Relaxed surfaces of PbZn2O4 (Imma)

Miller indices refer to the conventional cell with roughly a = 6.2 Å, b = 6.3 Å, c = 8.8 Å. A slab's termination, or an adsorbate's site, needn't be the most stable one. Unless it was free, the lattice is the bulk crystal's, which may come from another functional.

A (110) slab (48 O, 12 Pb and 24 Zn atoms), relaxed in r2SCAN:
84
Lattice="8.7121 0 0 0 8.8892 0 0 0 27.7355" pbc="T T F"
O 2.017 8.591 7.682
Zn 3.249 0.936 7.918
O 8.666 2.117 8.229
Pb 8.664 0.025 8.265
O 6.559 0.144 8.307
O 4.435 2.203 8.318
O 2.282 4.544 8.272
Pb 4.356 4.576 8.344
O 4.232 6.684 8.266
O 0.197 6.789 8.331
Zn 2.243 6.643 8.402
Zn 6.673 2.178 8.512
O 6.353 4.131 8.456
Zn 1.162 3.239 9.3
Zn 5.525 7.684 9.346
Pb 8.679 6.526 10.44
O 2.228 1.926 10.485
O 4.369 4.308 10.547
Zn 6.509 4.328 10.533
O 8.661 4.323 10.512
O 2.122 6.692 10.53
O 0.082 8.753 10.484
O 4.235 8.806 10.533
Pb 4.351 2.141 10.574
O 6.477 2.173 10.588
O 6.556 6.442 10.58
Zn 2.077 8.746 10.791
Zn 7.563 0.907 11.661
Zn 3.145 5.401 11.665
Pb 0.014 4.2 12.713
O 6.589 4.309 12.675
Zn 6.542 6.411 12.735
O 8.665 6.397 12.682
Pb 4.388 8.64 12.741
O 0.108 1.999 12.788
Zn 2.212 2.008 12.827
O 4.283 1.961 12.759
O 2.142 4.108 12.827
O 4.412 6.456 12.809
O 6.509 8.533 12.798
O 2.243 8.759 12.795
Zn 5.534 3.09 13.858
Zn 1.178 7.44 13.877
O 6.599 1.771 14.941
O 2.153 1.997 14.938
O 0.056 4.074 14.926
O 6.498 6.422 14.908
O 4.464 8.531 14.948
Zn 6.568 8.522 14.908
Pb 0.032 1.89 14.995
Zn 2.186 4.119 15
Pb 4.37 6.33 15.022
O 8.639 8.57 14.976
O 4.309 4.133 15.054
O 2.233 6.221 15.061
Zn 3.207 0.734 16.075
Zn 7.501 5.129 16.07
Zn 6.434 1.784 16.944
O 2.121 8.357 17.148
O 8.591 1.724 17.202
O 6.478 3.838 17.206
O 2.2 4.088 17.156
O 0.013 6.222 17.188
Zn 2.153 6.202 17.202
O 4.305 6.207 17.223
Pb 8.707 8.389 17.161
O 4.438 1.777 17.251
Pb 4.323 4.004 17.295
O 6.584 8.604 17.251
Zn 1.169 2.846 18.39
Zn 5.518 7.292 18.436
Zn 2.317 8.352 19.223
Zn 6.599 3.887 19.333
O 1.997 6.399 19.279
O 2.203 1.497 19.428
O 4.553 3.741 19.404
Pb -0.001 5.954 19.391
O 0.079 8.327 19.417
Pb 4.308 1.616 19.471
O 8.588 3.846 19.469
O 6.638 5.986 19.463
O 4.31 8.413 19.506
Zn 7.605 0.705 19.818
O 6.373 1.939 20.054

A (110) slab (48 O, 12 Pb and 24 Zn atoms), relaxed in r2SCAN with the first 28 atoms held:
84
Lattice="8.7121 0 0 0 8.8892 0 0 0 26.7066" pbc="T T F"
O 6.486 2.191 11.648
O 2.13 6.636 11.648
Pb 4.356 2.106 11.729
O 4.407 4.306 11.706
Zn 6.534 4.328 11.729
Pb 0 6.551 11.729
O 0.051 8.751 11.706
Zn 2.178 8.773 11.729
O 2.226 2.021 11.81
O 8.661 4.351 11.753
O 6.583 6.465 11.81
O 4.305 8.795 11.753
Zn 7.509 0.937 12.839
Zn 3.153 5.381 12.839
Zn 2.178 1.99 13.949
O 4.305 1.967 13.925
Pb 0 4.212 13.949
O 6.583 4.297 13.868
Zn 6.534 6.434 13.949
O 8.661 6.412 13.925
O 2.226 8.742 13.868
Pb 4.356 8.657 13.949
O 0.051 2.012 13.972
O 2.13 4.127 14.029
O 4.407 6.457 13.972
O 6.486 8.571 14.029
Zn 5.559 3.043 15.058
Zn 1.203 7.487 15.058
O 4.476 0.085 7.251
O 8.451 0.234 7.297
Pb 8.667 2.424 7.339
O 2.075 2.52 7.325
O 0.12 4.529 7.251
O 4.095 4.68 7.297
Pb 4.311 6.868 7.34
O 6.431 6.965 7.325
Zn 6.442 0.108 7.459
O 6.582 2.094 7.48
Zn 2.086 4.553 7.459
O 2.226 6.54 7.483
Zn 3.207 1.178 8.306
Zn 7.563 5.623 8.306
O 4.411 2.239 9.536
O 8.672 2.19 9.527
Pb 4.381 4.435 9.458
O 4.316 6.634 9.528
O 0.055 6.683 9.536
Pb 0.025 8.879 9.457
O 6.593 0.076 9.558
Zn 6.555 2.204 9.553
O 6.512 4.346 9.554
O 2.237 4.52 9.558
Zn 2.199 6.648 9.555
O 2.156 8.791 9.556
Zn 1.198 3.25 10.633
Zn 5.554 7.694 10.633
Pb 0 1.831 16.132
O 2.135 2.011 16.052
O 2.232 6.193 16.141
O 6.495 6.444 16.082
Zn 6.569 8.544 16.1
O 6.576 1.773 16.155
O 0.073 4.049 16.159
Zn 2.238 4.085 16.168
Pb 4.371 6.225 16.19
O 4.422 8.475 16.183
O 8.67 8.543 16.201
O 4.367 4.06 16.442
Zn 3.078 0.831 17.232
Zn 7.493 5.292 17.263
Zn 6.418 1.912 18.17
Zn 2.083 6.295 18.183
O 0.008 1.696 18.332
O 6.649 8.725 18.331
O 2.057 4.251 18.367
O 4.192 6.447 18.382
O 2.14 8.348 18.39
Pb 0.027 8.381 18.408
O 4.475 1.387 18.52
O 7.056 3.808 18.507
O 0.075 6.269 18.457
Zn 0.277 3.665 18.648
Zn 4.756 8.287 18.576
Pb 4.272 3.881 18.817

A (010) slab (32 O, 8 Pb and 16 Zn atoms), relaxed in r2SCAN with the first 28 atoms held:
56
Lattice="6.1189 0 0 0 8.7121 0 0 0 25.8212" pbc="T T F"
O 3.059 6.486 10.434
O 0 6.583 10.434
Pb 0 0 10.551
Pb 3.059 4.356 10.551
O 0 2.13 10.669
O 3.059 2.226 10.669
O 1.497 0.051 12.163
O 4.622 0.051 12.163
Zn 1.53 2.178 12.163
Zn 4.589 2.178 12.163
O 1.562 4.305 12.163
O 4.557 4.305 12.163
Zn 0 5.559 12.163
Zn 3.059 7.509 12.163
O 0 2.13 13.658
O 3.059 2.226 13.658
Pb 0 0 13.775
Pb 3.059 4.356 13.775
O 3.059 6.486 13.893
O 0 6.583 13.893
Zn 3.059 1.203 15.387
Zn 0 3.153 15.387
O 1.562 4.407 15.387
O 4.557 4.407 15.387
Zn 1.53 6.534 15.387
Zn 4.589 6.534 15.387
O 1.497 8.661 15.387
O 4.622 8.661 15.387
O 3.059 2.131 7.26
O 0 2.225 7.26
Pb 0 0.239 7.354
Pb 3.059 4.117 7.354
O 3.059 6.148 7.412
O 0 6.92 7.412
O 1.547 4.381 8.933
O 4.572 4.381 8.933
Zn 1.53 6.534 8.859
Zn 4.589 6.534 8.859
O 1.512 8.687 8.933
O 4.607 8.687 8.933
Zn 3.059 1.192 9.006
Zn 0 3.164 9.006
O 0 6.518 16.864
O 3.059 6.55 16.864
O 0 2.106 17.006
O 3.059 2.25 17.006
Pb 3.059 4.424 17.119
Pb 0 8.645 17.119
Zn 0 5.031 18.065
Zn 3.059 8.037 18.065
Zn 1.53 2.178 18.3
Zn 4.589 2.178 18.3
O 1.515 0.267 18.594
O 4.604 0.267 18.594
O 1.544 4.089 18.594
O 4.575 4.089 18.594

A (121) slab (64 O, 16 Pb and 32 Zn atoms), relaxed in r2SCAN:
112
Lattice="10.6462 0 0 -3.6125 11.9108 0 0 0 25.2628" pbc="T T F"
O 0.539 3.884 7.662
O 1.618 0.508 7.784
O -0.047 6.858 7.845
O -1.043 9.549 7.798
O 6.085 3.571 7.94
Zn 0.603 8.694 7.936
O 4.302 9.55 7.863
O 6.899 0.534 8.122
O 5.197 6.356 8.16
Pb 0.431 2.015 8.404
Pb -1.903 7.677 8.426
Pb 5.245 1.714 8.553
Zn 7.799 3.889 8.649
Pb 3.676 7.672 8.557
Zn 4.549 4.581 8.729
Zn 5.963 10.037 8.671
Zn 2.883 10.656 8.727
Zn 0.724 5.307 8.89
Zn -1.121 11.192 8.947
O 3.592 2.862 9.182
O 2.627 5.85 9.23
O 7.944 5.777 9.218
O 1.945 8.857 9.188
O 0.824 11.651 9.248
O 9.043 2.622 9.288
O 7.017 8.543 9.266
O 6.112 11.806 9.251
Zn 8.04 0.942 9.822
Zn 6.17 6.708 9.986
O -1.008 7.889 10.479
O 0.894 1.95 10.574
O 6.214 1.877 10.568
O 4.416 7.822 10.611
O 3.512 10.916 10.645
O -0.041 4.875 10.722
O 5.262 4.954 10.667
O -1.902 10.763 10.732
Zn 2.793 2.396 10.956
Zn 0.883 8.336 10.987
Pb -0.007 0.035 11.199
Zn -0.85 2.979 11.222
Pb 5.35 0.007 11.279
Pb 3.469 5.949 11.292
Pb -1.759 5.97 11.257
Zn -2.682 8.925 11.272
Zn 6.102 3.494 11.739
Zn 4.323 9.478 11.742
O 8.923 1.143 11.799
O 7.135 7.064 11.791
O 8.034 4.045 11.908
O 6.249 9.965 11.927
O 2.619 4.076 12.03
O 0.806 10.024 11.985
O 3.595 0.946 12.056
O 1.733 6.935 12.057
Zn -0.954 11.067 12.596
Zn 0.858 5.053 12.666
O 0.898 0.134 13.233
O -0.078 3.264 13.207
O -1.829 9.186 13.206
O -0.902 6.097 13.278
O 4.301 6.156 13.336
O 6.129 0.165 13.355
Zn 8.061 0.716 13.524
O 5.24 3.067 13.463
Zn 6.228 6.643 13.52
O 3.415 9.057 13.472
Zn 4.367 1.232 14.04
Pb 8.813 4.203 13.984
Zn 2.586 7.196 13.991
Pb 1.664 10.151 14.006
Pb 7.081 10.172 13.971
Pb 3.524 4.175 14.064
Zn 0.724 1.814 14.306
Zn -0.978 7.785 14.276
O 1.806 5.358 14.531
O -0.055 11.246 14.541
O 7.039 5.205 14.618
O 5.289 11.167 14.596
O 2.623 2.261 14.688
O 7.949 2.333 14.695
O 6.135 8.299 14.652
O 0.912 8.232 14.784
Zn 4.38 9.413 15.277
Zn 6.123 3.269 15.441
O 5.12 1.588 15.975
O 4.439 4.314 16.012
O -0.92 4.47 16.014
O 3.534 7.577 15.997
O -2.722 10.271 16.033
O 2.607 10.344 16.045
O -0.075 1.348 16.08
O -2.04 7.264 16.075
Zn 1.026 4.929 16.316
Zn -0.82 10.814 16.373
Zn 7.668 5.465 16.536
Zn 6.002 11.54 16.534
Zn 6.364 0.321 16.614
Zn 4.587 6.084 16.592
Pb 8.918 2.496 16.71
Pb 6.875 8.449 16.706
Pb 1.808 8.444 16.837
Pb 3.086 2.195 16.859
O 7.264 3.676 17.141
O 5.353 9.765 17.103
O 8.078 0.639 17.323
Zn -0.699 7.427 17.327
O 6.249 6.571 17.4
O -0.049 9.263 17.417
O 1.899 3.702 17.478
O 0.948 6.572 17.465
O 2.978 0.326 17.601
